Relaxed structures from a DFT study of gaseous hmds; name: bis(trimethylsilyl)aminyl radical

They can include metastable forms and fragments. An ion may have rearranged or come apart. Learned potentials proposed many of the starting structures.

The neutral form of the molecule with SMILES C[Si](C)(C)[N][Si](C)(C)C (6 C, 18 H, 1 N and 2 Si atoms, doublet), relaxed in ωB97X-D3(BJ):
27
pbc="F F F"
C 1.996 1.124 0.645
Si 1.5 -0.551 -0.039
C 2.558 -1.867 0.76
C 1.726 -0.584 -1.9
N -0.177 -0.888 0.25
Si -1.585 0.12 0.16
C -1.632 1.092 1.763
C -3.114 -0.942 0.006
C -1.511 1.29 -1.305
H 1.829 1.173 1.733
H 3.067 1.31 0.463
H 1.425 1.94 0.175
H 2.4 -1.888 1.85
H 3.629 -1.685 0.575
H 2.304 -2.864 0.365
H 1.162 0.226 -2.387
H 2.792 -0.458 -2.15
H 1.389 -1.542 -2.324
H -0.77 1.771 1.845
H -1.627 0.42 2.635
H -2.551 1.698 1.805
H -3.076 -1.552 -0.911
H -3.199 -1.629 0.863
H -4.026 -0.325 -0.035
H -1.442 0.734 -2.253
H -0.644 1.965 -1.242
H -2.422 1.91 -1.347

The cation of the molecule with SMILES C[Si](C)(C)[N][Si](C)(C)C (6 C, 18 H, 1 N and 2 Si atoms, charge +1, singlet), relaxed in ωB97X-D3(BJ):
27
pbc="F F F"
C 2.053 1.03 1.49
Si 1.766 -0.04 0.03
C 3.22 -0.735 -0.85
C 0.083 -1.085 -1.817
N 0.253 -0.357 -0.531
Si -1.34 0.146 0.208
C -1.127 0.364 2.043
C -2.53 -1.238 -0.128
C -1.828 1.727 -0.633
H 1.852 0.483 2.425
H 3.106 1.349 1.5
H 1.407 1.92 1.475
H 4.106 -0.7 -0.198
H 3.441 -0.133 -1.749
H 3.052 -1.773 -1.174
H -0.606 -0.528 -2.468
H 1.035 -1.188 -2.353
H -0.332 -2.086 -1.64
H -0.621 1.296 2.332
H -0.614 -0.488 2.517
H -2.138 0.407 2.48
H -2.757 -1.368 -1.196
H -2.171 -2.199 0.274
H -3.479 -1.005 0.38
H -1.911 1.607 -1.724
H -1.108 2.535 -0.43
H -2.812 2.059 -0.263

The anion of the molecule with SMILES C[Si](C)(C)[N][Si](C)(C)C (6 C, 18 H, 1 N and 2 Si atoms, charge -1, singlet), relaxed in ωB97X-D3(BJ):
27
pbc="F F F"
C -1.339 -0.87 1.874
Si -1.504 0.174 0.284
C -2.849 1.455 0.688
C -2.336 -1.017 -0.951
N -0.113 0.873 -0.257
Si 1.437 0.343 -0.436
C 2.509 1.567 -1.418
C 2.392 0.075 1.193
C 1.637 -1.318 -1.353
H -0.659 -1.723 1.703
H -2.311 -1.271 2.215
H -0.91 -0.262 2.688
H -2.496 2.138 1.481
H -3.79 0.986 1.026
H -3.066 2.066 -0.204
H -3.278 -1.443 -0.558
H -1.655 -1.85 -1.195
H -2.562 -0.488 -1.893
H 2.088 1.717 -2.427
H 2.519 2.548 -0.913
H 3.553 1.221 -1.525
H 1.889 -0.688 1.811
H 3.434 -0.252 1.02
H 2.416 1.011 1.777
H 1.133 -2.126 -0.794
H 1.167 -1.263 -2.351
H 2.697 -1.603 -1.484

The neutral form of the molecule with SMILES C[Si](C)=N[Si](C)(C)C (5 C, 15 H, 1 N and 2 Si atoms, singlet), relaxed in ωB97X-D3(BJ):
23
pbc="F F F"
C 2.612 -0.822 -0.679
Si 1.716 0.388 0.416
C 2.918 1.4 1.404
N 0.157 0.576 0.538
Si -1.33 -0.01 -0.055
C -2.272 1.389 -0.871
C -2.345 -0.688 1.367
C -1.119 -1.385 -1.324
H 3.244 -1.491 -0.073
H 3.283 -0.286 -1.371
H 1.908 -1.429 -1.265
H 2.389 2.114 2.05
H 3.596 1.955 0.734
H 3.548 0.747 2.03
H -2.446 2.21 -0.157
H -1.708 1.8 -1.724
H -3.252 1.047 -1.245
H -1.825 -1.526 1.859
H -3.326 -1.054 1.02
H -2.52 0.091 2.126
H -0.588 -2.249 -0.891
H -2.096 -1.744 -1.688
H -0.545 -1.036 -2.199

The cation of the molecule with SMILES C[Si](C)=N[Si](C)(C)C (5 C, 15 H, 1 N and 2 Si atoms, charge +1, doublet), relaxed in ωB97X-D3(BJ):
23
pbc="F F F"
C 3.006 1.213 0.863
Si 1.929 -0.054 0.102
C 2.604 -1.57 -0.67
N 0.316 0.165 0.106
Si -1.457 0.164 -0.013
C -2.147 0.17 1.706
C -1.72 -1.46 -0.902
C -1.965 1.634 -1.019
H 3.593 0.755 1.677
H 2.428 2.057 1.264
H 3.721 1.585 0.11
H 3.289 -1.291 -1.489
H 3.192 -2.132 0.075
H 1.807 -2.215 -1.066
H -1.876 1.09 2.247
H -1.797 -0.696 2.289
H -3.248 0.125 1.661
H -1.357 -2.317 -0.316
H -2.808 -1.582 -1.04
H -1.252 -1.469 -1.897
H -1.69 2.577 -0.522
H -3.06 1.634 -1.146
H -1.508 1.619 -2.021

The anion of the molecule with SMILES C[Si](C)=N[Si](C)(C)C (5 C, 15 H, 1 N and 2 Si atoms, charge -1, doublet), relaxed in ωB97X-D3(BJ):
23
pbc="F F F"
C 2.638 -0.78 -0.677
Si 1.733 0.776 -0.021
C 2.926 1.471 1.297
N 0.222 0.516 0.577
Si -1.236 -0.013 -0.008
C -2.297 1.356 -0.789
C -2.318 -0.752 1.367
C -1.146 -1.369 -1.342
H 2.737 -1.521 0.14
H 3.648 -0.538 -1.051
H 2.069 -1.254 -1.494
H 2.536 2.413 1.717
H 3.931 1.66 0.884
H 3.019 0.745 2.127
H -2.485 2.157 -0.055
H -1.76 1.806 -1.642
H -3.271 0.978 -1.15
H -1.815 -1.622 1.823
H -3.303 -1.079 0.99
H -2.48 -0.006 2.163
H -0.592 -2.245 -0.964
H -2.148 -1.704 -1.663
H -0.609 -0.994 -2.231
